Relaxed structures from a DFT study of a Si dangling bond (backed by three C) near the interface of Al2O3 on 4H-SiC(0001)

They can include metastable forms and reference structures, such as a clean host or a free molecule. Learned potentials proposed many of the starting structures, and made any amorphous part.

A periodic cell (Al100C150H8O162Si150), relaxed in HSE06:
570
Lattice="10.6706 11.0892 0 -11.5242 11.0892 0 0.2194 0.2714 24.2736" pbc="T T T"
C -3.358 11.877 0.128
C 7.739 11.877 0.128
C -0.782 3.074 0.227
C -3.794 3.738 0.218
C -4.622 6.647 0.23
C 0.426 8.2 0.211
C -5.522 9.619 0.188
C 5.575 9.619 0.188
C -1.209 14.163 0.227
C -4.221 14.827 0.218
C -7.252 15.519 0.184
C 3.845 15.519 0.184
C -5.049 17.736 0.23
C -0.001 19.289 0.211
C 0.046 0.082 0.292
C -7.678 7.509 0.282
C 3.42 7.509 0.282
C -2.43 8.904 0.257
C -8.52 10.471 0.276
C 2.578 10.471 0.276
C -0.381 11.171 0.292
C -6.36 12.599 0.323
C 4.737 12.599 0.323
C -2.856 19.993 0.257
C 2.205 2.328 0.374
C 1.281 5.228 0.37
C -1.647 5.97 0.432
C 1.778 13.418 0.374
C 0.854 16.317 0.37
C -2.074 17.059 0.432
Si -2.501 2.512 0.797
Si -6.368 6.183 0.774
Si 4.729 6.183 0.774
Si -4.213 8.392 0.798
Si 6.884 8.392 0.798
Si -5.05 11.346 0.81
Si 6.048 11.346 0.81
Si -2.928 13.601 0.797
Si 0.449 1.832 0.886
Si -3.376 5.44 0.909
Si 1.693 7.007 0.871
Si -7.187 9.202 0.909
Si 3.91 9.202 0.909
Si -10.233 9.891 0.887
Si 0.864 9.891 0.887
Si -2.107 10.672 0.86
Si 8.99 10.672 0.86
Si 0.023 12.921 0.886
Si -5.926 14.351 0.851
Si 5.171 14.351 0.851
Si -3.803 16.529 0.909
Si 1.267 18.096 0.871
Si 2.626 4.047 1.005
Si -1.193 7.692 0.992
Si -8.044 12.153 0.989
Si 3.053 12.153 0.989
Si 2.199 15.136 1.005
Si -1.62 18.781 0.992
Si -0.4 4.732 1.058
Si -0.827 15.821 1.058
C -2.505 2.515 2.728
C -6.369 6.219 2.71
C 4.728 6.219 2.71
C -4.199 8.431 2.717
C 6.899 8.431 2.717
C -5.063 11.379 2.729
C 6.035 11.379 2.729
C -2.932 13.604 2.728
C 0.484 1.797 2.78
C -3.373 5.464 2.793
C 1.742 6.961 2.777
C -1.223 7.7 2.846
C -7.215 9.199 2.782
C 3.882 9.199 2.782
C -10.19 9.918 2.779
C 0.907 9.918 2.779
C -2.082 10.661 2.758
C 9.015 10.661 2.758
C -8.059 12.141 2.832
C 3.038 12.141 2.832
C 0.057 12.886 2.78
C -5.929 14.352 2.755
C 5.169 14.352 2.755
C -3.799 16.553 2.793
C 1.316 18.05 2.777
C -1.65 18.789 2.846
C 2.61 4.019 2.851
C -0.387 4.734 2.888
C 2.183 15.108 2.851
C -0.813 15.824 2.888
Si -1.235 1.296 3.395
Si -2.108 4.227 3.435
Si -5.087 4.99 3.391
Si 3.04 5.753 3.417
Si -2.944 7.197 3.409
Si -5.919 7.942 3.36
Si 5.178 7.942 3.36
Si -8.918 8.685 3.413
Si 2.18 8.685 3.413
Si -0.805 9.434 3.419
Si -3.788 10.155 3.379
Si 7.309 10.155 3.379
Si -6.76 10.904 3.416
Si 4.337 10.904 3.416
Si -9.776 11.64 3.42
Si 1.322 11.64 3.42
Si -1.662 12.385 3.395
Si -4.639 13.11 3.367
Si 6.459 13.11 3.367
Si -7.618 13.872 3.437
Si 3.479 13.872 3.437
Si -2.535 15.317 3.435
Si -5.514 16.079 3.391
Si 2.613 16.842 3.417
Si -3.371 18.286 3.409
Si -1.232 20.524 3.419
Si 0.904 3.504 3.463
Si 0.054 6.472 3.463
Si 0.477 14.593 3.463
Si -0.373 17.561 3.463
C -1.232 1.297 5.295
C 0.908 3.504 5.337
C -2.095 4.24 5.319
C 3.04 5.738 5.309
C 0.054 6.467 5.337
C -2.944 7.205 5.3
C -5.925 7.944 5.27
C 5.173 7.944 5.27
C -8.913 8.682 5.305
C 2.184 8.682 5.305
C -0.803 9.434 5.306
C -3.791 10.157 5.279
C 7.306 10.157 5.279
C -6.775 10.902 5.301
C 4.323 10.902 5.301
C -9.769 11.64 5.307
C 1.328 11.64 5.307
C -1.658 12.386 5.295
C -4.646 13.114 5.275
C 6.451 13.114 5.275
C -7.626 13.863 5.319
C 3.471 13.863 5.319
C 0.481 14.593 5.337
C -2.522 15.329 5.319
C -5.508 16.081 5.288
C 5.589 16.081 5.288
C 2.613 16.827 5.309
C -0.373 17.556 5.337
C -3.37 18.295 5.3
C -1.229 20.523 5.306
Si 0.476 1.779 5.937
Si 2.617 4.008 5.938
Si -0.382 4.738 5.945
Si -3.373 5.482 5.923
Si -6.35 6.227 5.924
Si 4.747 6.227 5.924
Si 1.76 6.96 5.946
Si -1.235 7.706 5.928
Si -4.223 8.438 5.917
Si 6.874 8.438 5.917
Si -7.202 9.175 5.921
Si 3.895 9.175 5.921
Si 0.906 9.914 5.931
Si -2.089 10.66 5.918
Si 9.008 10.66 5.918
Si -5.068 11.39 5.913
Si 6.029 11.39 5.913
Si -8.059 12.133 5.926
Si 3.039 12.133 5.926
Si 0.049 12.868 5.937
Si -2.948 13.607 5.927
Si 8.149 13.607 5.927
Si -5.915 14.355 5.919
Si 5.183 14.355 5.919
Si 2.19 15.098 5.938
Si -0.809 15.827 5.945
Si -3.8 16.571 5.923
Si 1.334 18.05 5.946
Si -1.662 18.795 5.928
Si 0.479 21.003 5.931
C 0.481 1.777 7.819
C 2.617 4.004 7.823
C -0.38 4.737 7.826
C -3.362 5.489 7.804
C 4.749 6.226 7.813
C 1.759 6.951 7.828
C -1.233 7.709 7.804
C -4.227 8.438 7.804
C 6.871 8.438 7.804
C -7.208 9.177 7.816
C 3.89 9.177 7.816
C 0.91 9.906 7.814
C -2.091 10.661 7.803
C 9.006 10.661 7.803
C -5.078 11.387 7.798
C 6.02 11.387 7.798
C -8.059 12.135 7.808
C 3.038 12.135 7.808
C 0.054 12.866 7.819
C -2.952 13.609 7.814
C 8.145 13.609 7.814
C -5.911 14.36 7.806
C 5.186 14.36 7.806
C 2.19 15.094 7.823
C -0.807 15.826 7.826
C -3.789 16.578 7.804
C 4.322 17.315 7.813
C 1.333 18.04 7.828
C -1.66 18.798 7.804
C 0.483 20.995 7.814
Si -0.814 3.003 8.435
Si -1.658 5.989 8.443
Si 0.474 8.18 8.45
Si -2.521 8.934 8.436
Si 8.576 8.934 8.436
Si -0.374 11.134 8.433
Si -3.384 11.88 8.438
Si 7.713 11.88 8.438
Si -6.347 12.631 8.422
Si 4.751 12.631 8.422
Si -9.331 13.367 8.446
Si 1.766 13.367 8.446
Si -1.241 14.093 8.435
Si -7.196 15.588 8.438
Si 3.902 15.588 8.438
Si -2.085 17.078 8.443
Si 0.047 19.269 8.45
Si -0.801 22.223 8.433
Si 1.33 5.226 8.46
Si -4.638 6.712 8.452
Si 3.465 7.453 8.453
Si -5.501 9.664 8.456
Si 5.596 9.665 8.456
Si -8.487 10.416 8.45
Si 2.611 10.416 8.45
Si -4.21 14.869 8.454
Si 6.887 14.869 8.454
Si 0.903 16.315 8.46
Si -5.065 17.802 8.452
Si 3.038 18.542 8.453
C -0.827 2.989 10.313
C -1.641 6.006 10.313
C -4.632 6.708 10.335
C 3.455 7.447 10.349
C 0.482 8.167 10.342
C -2.526 8.942 10.312
C 8.571 8.942 10.312
C -0.37 11.12 10.314
C -3.407 11.875 10.333
C 7.69 11.875 10.333
C -6.347 12.645 10.293
C 4.75 12.645 10.293
C -1.254 14.078 10.313
C -7.194 15.581 10.331
C 3.903 15.581 10.331
C -2.068 17.095 10.313
C -5.059 17.797 10.335
C 3.028 18.537 10.349
C 0.056 19.256 10.342
C -0.797 22.209 10.314
C 1.328 5.208 10.365
C -5.513 9.658 10.361
C 5.584 9.658 10.361
C -8.488 10.429 10.355
C 2.609 10.429 10.355
C -9.326 13.374 10.355
C 1.772 13.374 10.355
C -4.2 14.892 10.369
C 6.898 14.892 10.369
C 0.901 16.297 10.365
Si 0.474 1.765 10.896
Si 2.628 4.007 10.944
Si -0.412 4.728 10.938
Si 4.764 6.224 10.939
Si 0.907 9.885 10.948
Si -2.1 10.659 10.902
Si 8.997 10.659 10.902
Si 0.047 12.854 10.896
Si -2.969 13.596 10.895
Si 8.128 13.596 10.895
Si -5.899 14.359 10.915
Si 5.198 14.359 10.915
Si 2.201 15.097 10.944
Si -0.838 15.817 10.938
Si 4.337 17.313 10.939
Si 0.48 20.974 10.948
Si -3.312 5.549 11.031
Si 1.752 6.924 10.964
Si -1.241 7.728 10.956
Si -4.224 8.425 10.992
Si 6.874 8.425 10.992
Si -7.221 9.17 10.953
Si 3.876 9.17 10.953
Si -5.122 11.386 10.975
Si 5.975 11.386 10.975
Si -8.034 12.16 10.956
Si 3.063 12.16 10.956
Si -3.738 16.639 11.031
Si 1.325 18.013 10.964
Si -1.668 18.817 10.956
H 0.498 1.718 12.371
H 4.734 6.197 12.429
H 0.071 12.807 12.371
H 4.308 17.286 12.429
O -0.528 4.66 12.52
O -2.022 10.739 12.535
O 9.075 10.739 12.535
O -0.955 15.749 12.52
O 2.788 4.024 12.625
O 1.835 6.879 12.626
O -1.351 7.905 12.608
O -4.187 8.292 12.59
O 6.911 8.292 12.59
O -7.345 9.263 12.605
O 3.752 9.262 12.605
O 0.887 9.686 12.592
O -5.351 11.437 12.604
O 5.747 11.437 12.604
O -7.887 12.255 12.633
O 3.21 12.255 12.633
O -3.086 13.533 12.558
O 8.012 13.533 12.558
O -5.904 14.287 12.588
O 5.193 14.287 12.588
O 2.362 15.113 12.625
O 1.409 17.968 12.626
O -1.778 18.994 12.608
O 0.461 20.775 12.592
O -3.102 5.722 12.658
O -3.529 16.811 12.658
Al -2.986 7.431 13.548
Al -6.854 10.834 13.47
Al 4.243 10.834 13.47
Al -7.488 14.007 13.547
Al 3.61 14.007 13.547
Al -3.413 18.521 13.548
Al -1.732 4.092 13.662
Al 2.011 8.491 13.667
Al -0.937 9.439 13.682
Al -1.962 12.132 13.746
Al 9.136 12.132 13.746
Al -4.614 13.455 13.748
Al 6.483 13.455 13.748
Al -2.158 15.181 13.662
Al 1.585 19.581 13.667
Al -1.364 20.529 13.682
Al 2.554 5.42 13.93
Al 2.127 16.509 13.93
O -0.767 2.611 14.135
O -1.194 13.7 14.135
O -0.628 11.116 14.41
O 10.469 11.116 14.41
O -3.352 3.775 14.582
O -2.4 8.907 14.611
O -8.379 10.138 14.595
O 2.718 10.138 14.595
O -3.567 12.119 14.599
O 7.53 12.119 14.599
O -6.379 13.054 14.633
O 4.719 13.054 14.633
O -3.779 14.864 14.582
O -2.827 19.997 14.611
O 3.936 4.397 14.726
O 2.873 7.083 14.722
O 3.509 15.486 14.726
O 2.446 18.172 14.722
O 0.478 8.787 14.772
O 0.051 19.876 14.772
Al -10.017 11.031 14.875
Al 1.081 11.031 14.875
O -9.509 12.745 14.892
O 1.588 12.745 14.892
O 1.269 4.541 14.956
O 0.842 15.63 14.956
Al 0.705 2.789 15.06
O -1.323 5.211 15.054
O -5.957 10.485 15.14
O 5.14 10.485 15.14
Al 0.279 13.879 15.06
O -1.75 16.3 15.054
O -3.458 6.821 15.235
O -3.885 17.91 15.235
Al -3.131 5.139 15.717
Al -3.558 16.229 15.717
Al -4.415 11.189 15.778
Al 6.682 11.189 15.778
Al 0.146 5.481 15.977
Al -0.281 16.57 15.977
Al -7.284 9.621 16.064
Al 3.814 9.621 16.064
Al -2.945 8.385 16.216
Al -6.784 12.464 16.237
Al 4.313 12.464 16.237
Al -3.372 19.474 16.216
Al -7.085 15.478 16.414
Al 4.013 15.478 16.414
Al 2.835 7.164 16.479
Al 2.408 18.253 16.479
O -0.143 2.391 16.641
O 0.968 6.892 16.611
Al 0.372 8.621 16.598
O -10.521 10.67 16.626
O 0.576 10.67 16.626
O -0.569 13.481 16.641
O 0.542 17.982 16.611
Al -0.055 19.71 16.598
O -6.574 8.012 16.823
O 4.523 8.012 16.823
O -8.794 8.883 16.845
O 2.303 8.883 16.845
O -5.3 15.463 16.759
O 5.798 15.463 16.759
O -3.734 10.017 16.893
O 7.363 10.017 16.893
O -5.127 12.474 16.892
O 5.971 12.474 16.892
O -7.633 11.124 17.026
O 3.464 11.124 17.026
O -7.479 13.859 17.131
O 3.619 13.859 17.131
O -1.393 8.462 17.152
O -1.82 19.551 17.152
O -2.211 5.069 17.318
O 3.249 5.535 17.261
O -2.638 16.158 17.318
O 2.822 16.624 17.261
Al 0.231 0.943 17.566
O 0.348 4.705 17.636
Al -0.196 12.033 17.566
O -0.079 15.794 17.636
O -3.809 7.451 17.71
Al -4.678 14.038 17.695
Al 6.42 14.038 17.695
O -4.236 18.54 17.71
Al -1.06 3.571 17.755
Al -1.487 14.66 17.755
Al -9.181 10.438 17.858
Al 1.916 10.438 17.858
O -2.997 13.72 18.092
O 8.101 13.72 18.092
Al -5.472 7.785 18.2
Al 5.626 7.785 18.2
Al 1.88 5.165 18.414
Al -2.462 6.479 18.36
O -9.684 12.181 18.384
O 1.413 12.181 18.384
Al 1.453 16.254 18.414
Al -2.889 17.568 18.36
O -1.445 11.229 18.543
O 9.652 11.229 18.543
O 0.579 9.063 18.629
Al -8.249 13.195 18.573
Al 2.848 13.195 18.573
O 0.152 20.152 18.629
Al -3.971 10.314 18.68
Al 7.127 10.314 18.68
O -5.55 9.483 18.889
O 5.547 9.483 18.889
Al -1.201 9.067 18.976
Al -1.628 20.156 18.976
O -0.469 2.621 19.241
O 2.374 3.549 19.202
O -0.896 13.71 19.241
O 1.947 14.639 19.202
O -8.396 9.985 19.345
O 2.701 9.985 19.345
O -1.284 7.239 19.421
Al -2.377 12.551 19.401
Al 8.72 12.551 19.401
O -5.364 14.551 19.363
O 5.733 14.551 19.363
O -1.711 18.328 19.421
O -5.74 6.462 19.515
O 5.358 6.462 19.515
O -4.154 11.901 19.549
O 6.943 11.901 19.549
O -6.927 12.275 19.484
O 4.17 12.275 19.484
O -2.905 9.307 19.615
O 8.192 9.307 19.615
O 1.695 6.428 19.683
Al -6.79 10.466 19.676
Al 4.308 10.466 19.676
O 1.268 17.517 19.683
O -2.969 5.515 19.767
Al 1.779 8.419 19.843
O -3.396 16.604 19.767
Al 1.352 19.508 19.843
Al -4.625 5.119 19.948
Al -5.052 16.208 19.948
Al 1.009 2.836 20.119
Al 0.582 13.925 20.119
Al -5.61 13.141 20.457
Al 5.487 13.141 20.457
O -7.726 8.12 20.622
O 3.371 8.12 20.622
Al -1.671 6.293 20.926
Al -2.098 17.382 20.926
O -0.892 9.697 20.969
O -1.319 20.787 20.969
Al -6.671 6.887 21.061
Al 4.426 6.887 21.061
O -10.011 12.458 21.055
O 1.086 12.458 21.055
O 0.68 4.177 21.2
O -1.912 12.245 21.205
O 9.185 12.245 21.205
O 0.253 15.266 21.2
Al 1.504 5.809 21.429
Al -2.584 9.189 21.415
Al 8.513 9.189 21.415
O -6.591 10.319 21.441
O 4.506 10.319 21.441
Al 1.078 16.899 21.429
O 1.366 9.091 21.527
Al -0.376 11.352 21.502
Al 10.722 11.352 21.502
O 0.94 20.181 21.527
O 3.422 5.469 21.61
O -7.107 13.643 21.613
O 3.99 13.643 21.613
O 2.995 16.558 21.61
O -0.076 6.844 21.733
O -2.819 7.401 21.715
O -0.503 17.933 21.733
O -3.246 18.49 21.715
O -4.652 5.147 21.784
O -4.323 13.429 21.793
O 6.775 13.429 21.793
O -5.079 16.236 21.784
O -5.373 7.872 21.859
O 5.725 7.872 21.859
O -1.853 4.697 22.019
Al -8.073 9.327 22.05
Al 3.024 9.327 22.05
O -3.837 10.357 21.973
O 7.261 10.357 21.973
O -2.28 15.786 22.019
Al -8.543 12.531 22.138
Al 2.555 12.531 22.138
Al -3.271 12.03 22.384
Al 7.826 12.03 22.384
Al -3.442 3.958 22.524
Al -0.013 8.528 22.531
Al -5.353 9.591 22.496
Al 5.745 9.591 22.496
Al -3.869 15.047 22.524
Al -0.44 19.617 22.531
Al -4.214 6.784 22.575
Al -7.584 15.152 22.627
Al 3.513 15.152 22.627
Al -4.64 17.873 22.575
Al -0.26 4.218 22.743
Al -0.687 15.307 22.743
O -8.339 10.962 23.05
O 2.758 10.962 23.05
O -7.564 8.059 23.146
O 3.533 8.059 23.146
O -1.744 9.143 23.133
O -2.171 20.232 23.133
O 2.609 2.815 23.194
O 1.223 5.264 23.23
O -11.143 11.434 23.153
O -0.046 11.434 23.153
O 2.182 13.904 23.194
O 0.797 16.354 23.23
H -6.166 12.866 23.504
H 4.931 12.866 23.504
H -1.375 6.289 23.618
H -1.802 17.378 23.618
